Monoclinic Sr2AgPdNi4Au4 from first principles

This crystal was derived from SrPdAu4 (P-6m2; itself a constructed crystal) by making a 1 + 1 superlattice of Pd and Ag (0001) planes, then replacing 50% of the Au by Ni in an ordered pattern.

Method
We optimised the atoms and lattice with plane-wave r2SCAN in VASP, keeping the symmetry. For comparison we relaxed it with PBEsol (VASP) and the machine-learned potential MACE-MPA-0.

Computing times, on virtual CPUs of a shared Intel Xeon server
Method | k-points | One run
r2SCAN (VASP) | 6×6×3 | not given
r2SCAN (GPAW) | 6×6×3 | 50 min on 8 CPUs
PBEsol (VASP) | 6×6×3 | not given
rSCAN (VASP) | 6×6×3 | not given
MACE-MPA-0 | n/a | under 1 s on 1 CPU
One run is the wall time to compute the 12-atom cell from scratch, at fixed geometry with those k-points, plus any analysis of its bands, orbitals and charges, which differs between methods.

The properties listed below are for a state with no moment on Ni. The density of states is a broadened average over interpolated bands, and can be 20% or more from the value at the Fermi level itself. A review of the runs doubts the density of states, as the average over energy may be far from the value at the Fermi level itself, and can even change the other way.

Structure
The crystal is monoclinic (C2). Its primitive cell in POSCAR format:
Sr2AgPdNi4Au4
1.0
5.5051 0.1532 -0.0039
-2.6199 4.5378 0.0077
-0.0063 0.011 8.5738
Sr Ag Pd Ni Au
2 1 1 4 4
Direct
0.9988 0.9994 0
0.0003 0.0002 0.5
0.3533 0.6767 0
0.3673 0.6837 0.5
0.646 0.323 0
0.6289 0.3144 0.5
0.5098 0.0007 0.7468
0.5098 0.5091 0.2532
0.5003 0.0175 0.2492
0.5003 0.4828 0.7508
0.9926 0.5081 0.2541
0.9926 0.4844 0.7459

Properties
Formation energy (eV/atom): r2SCAN gives −0.242, PBEsol gives −0.233, MACE-MPA-0 gives −0.233
Volume per atom (Å³): r2SCAN gives 18.14, PBEsol gives 17.66, MACE-MPA-0 gives 18.83
Bulk modulus (GPa): MACE-MPA-0 gives 86
Density of states within 0.4 eV of E_F (states/eV per atom): r2SCAN gives 0.91, PBEsol gives 0.97

It has no band gap in r2SCAN, and the states at the Fermi level are mainly Ni d.

Stability
At 0 K, MACE-MPA-0 finds no imaginary vibration in a supercell of 48 atoms.